Relaxed surfaces of SeSc3Sb2 (P-3m1)

Miller indices refer to the conventional cell with roughly a = 4.0 Å, c = 9.8 Å. A slab's termination, or an adsorbate's site, needn't be the most stable one. Unless it was free, the lattice is the bulk crystal's, which may come from another functional.

A (01-12) slab (10 Sb, 15 Sc and 5 Se atoms), relaxed in r2SCAN+rVV10:
30
Lattice="4.0357 0 0 0 12.1712 0 0 0 26.4834" pbc="T T F"
Sb 2.018 6.154 7.255
Sb 2.018 1.945 7.353
Se 2.018 10.189 7.544
Sc 0 4.046 7.597
Sc 0 8.206 7.641
Sc 0 12.125 7.824
Sc 2.018 6.074 10.301
Sc 2.018 1.923 10.399
Sb 0 3.993 10.403
Sb 0 8.162 10.395
Sc 2.018 10.253 10.37
Se 0 0.009 10.457
Sc 0 0.085 13.199
Se 2.018 2.007 13.242
Sb 2.018 6.006 13.217
Sc 0 8.093 13.242
Sc 0 3.929 13.284
Sb 2.018 10.179 13.267
Se 0 4.006 16.026
Sb 0 0.021 16.08
Sc 2.018 2.091 16.084
Sc 2.018 5.933 16.114
Sb 0 8.024 16.088
Sc 2.018 10.112 16.183
Sc 0 4.06 18.659
Sc 0 7.98 18.843
Se 2.018 5.996 18.939
Sc 0 12.139 18.886
Sb 2.018 2.069 19.13
Sb 2.018 10.032 19.229

A (01-13) slab (20 Sb, 30 Sc and 10 Se atoms), relaxed in r2SCAN+rVV10:
60
Lattice="8.0713 0 0 -2.0178 14.4642 0 0 0 26.9379" pbc="T T F"
Se 6.056 14.171 7.455
Sb 2.019 10.481 7.941
Sb 6.052 10.161 7.961
Sc -0.248 12.28 7.981
Sc 4.285 12.284 7.981
Sc 0.08 8.364 8.761
Sc 3.956 8.36 8.762
Sb 2.015 6.266 8.872
Sb 6.057 6.335 8.893
Sc -0.025 4.488 9.805
Sc 4.061 4.508 9.81
Se 2.03 2.579 9.88
Se 6.041 2.57 9.876
Sc 0.006 0.606 10.061
Sc 4.03 0.807 10.467
Sb 0.046 13.101 10.618
Sb 3.991 13.104 10.617
Sc 6.053 10.985 10.938
Sc 2.019 11 10.991
Sb 0 8.981 11.487
Sb 4.036 8.98 11.487
Sc 6.054 6.936 11.853
Sc 2.018 6.952 11.854
Se 0.002 5.089 12.373
Se 4.033 5.09 12.381
Sc 2.003 3.164 12.628
Sc 6.067 3.167 12.63
Sb -0.001 1.131 13.017
Sb 4.036 1.165 13.197
Sc 0 13.566 13.469
Sc 4.036 13.566 13.469
Sb 6.053 11.502 13.741
Sb 2.019 11.536 13.921
Sc 0.015 9.504 14.31
Sc 4.022 9.5 14.307
Se 2.015 7.579 14.565
Se 6.056 7.578 14.557
Sc 0 5.715 15.084
Sc 4.035 5.732 15.084
Sb 2.017 3.687 15.451
Sb 6.053 3.687 15.451
Sc -0.001 1.667 15.947
Sc 4.036 1.682 16
Sb -0.046 14.031 16.32
Sb 4.081 14.027 16.321
Sc 6.059 11.86 16.471
Sc 2.012 12.061 16.877
Sc 2.043 8.18 17.133
Sc 6.028 8.159 17.128
Se -0.012 10.089 17.058
Se 4.048 10.098 17.062
Sb 4.032 6.332 18.045
Sb 0.003 6.402 18.066
Sc 1.938 4.303 18.177
Sc 6.133 4.308 18.176
Sc 2.266 0.387 18.956
Sc 5.804 0.384 18.957
Sb -0.001 2.187 18.997
Sb 4.037 2.506 18.977
Se 2.015 12.961 19.483

A (01-11) slab (20 Sb, 30 Sc and 10 Se atoms), relaxed in r2SCAN+rVV10:
60
Lattice="8.0713 0 0 -2.0178 10.559 0 0 0 31.39" pbc="T T F"
Se 0.005 0.266 7.559
Sb 4.04 3.772 8.294
Sc 1.84 1.937 8.366
Sc 6.23 1.923 8.367
Sb -0.009 3.993 8.472
Sc 2.085 5.79 9.217
Sc 5.983 5.821 9.197
Sb 0.038 7.839 9.395
Sb 3.999 7.896 9.393
Sc 6.081 9.754 10.037
Sc 1.995 9.768 10.294
Se 2.009 1.12 10.863
Se 6.059 1.114 10.864
Sc 4.035 3.005 11.257
Sc -0.001 3.009 11.363
Sb 2.028 4.982 11.909
Sb 6.042 4.988 11.889
Sc -0.005 7.027 12.301
Sc 4.039 7.034 12.301
Sb 6.055 9.033 12.873
Sb 2.016 9.005 12.983
Sc 2.01 0.46 13.525
Sc 6.062 0.451 13.532
Se 4.037 2.315 14.024
Se -0.002 2.315 14.056
Sc 6.053 4.148 14.644
Sc 2.017 4.153 14.667
Sb -0.001 6.173 15.103
Sb 4.037 6.176 15.103
Sc 6.055 8.185 15.648
Sc 2.016 8.158 15.742
Sb 0.001 10.17 16.287
Sb 4.035 10.167 16.287
Sc 0.001 1.631 16.723
Sc 4.037 1.636 16.746
Se 2.02 3.469 17.334
Se 6.052 3.47 17.366
Sc 0.008 5.324 17.865
Sc 4.027 5.333 17.857
Sb 6.056 7.338 18.407
Sb 2.016 7.31 18.517
Sc 0.005 9.316 19.089
Sc 4.032 9.309 19.089
Sb -0.01 0.802 19.481
Sb 4.047 0.796 19.501
Sc 2.018 2.775 20.027
Sc 6.054 2.779 20.133
Se 0.009 4.664 20.527
Se 4.031 4.67 20.526
Sc 6.076 6.575 21.096
Sc 1.99 6.589 21.353
Sb 4.072 8.447 21.997
Sb -0.038 8.505 21.995
Sc 2.088 10.523 22.193
Sc 5.986 10.553 22.173
Sb 2.027 1.791 22.918
Sc 0.178 3.847 23.023
Sc 3.859 3.861 23.023
Sb 6.049 2.013 23.096
Se 2.013 5.518 23.831

A (01-13) slab (10 Sb, 15 Sc and 5 Se atoms), relaxed in r2SCAN+rVV10 with the first 12 atoms held:
30
Lattice="4.0357 0 0 -2.0178 14.4642 0 0 0 26.6242" pbc="T T F"
Sc 2.018 11.032 11.061
Sb 0 8.997 11.512
Sc 2.018 6.972 11.951
Se 0 5.067 12.265
Sc 2.018 3.162 12.579
Sb 0 1.137 13.019
Sc 0 13.566 13.469
Sb 2.018 11.531 13.919
Sc 0 9.506 14.359
Se 2.018 7.6 14.673
Sc 0 5.695 14.986
Sb 2.018 3.67 15.426
Se 2.018 14.333 7.553
Sc 0 12.618 7.94
Sb 2.018 10.47 8.068
Sc 0 8.52 8.741
Sb 2.018 6.409 8.926
Sc 0 4.548 9.694
Se 2.018 2.618 9.845
Sc 0 0.653 10.064
Sb 0 13.093 10.684
Sc 0 1.65 15.909
Sb 0 14.027 16.345
Sc 2.018 11.95 16.688
Se 0 10.11 17.144
Sc 2.018 8.182 17.217
Sb 0 6.343 18.029
Sc 2.018 4.327 18.149
Sb 0 2.359 18.949
Sc 2.018 0.445 18.953
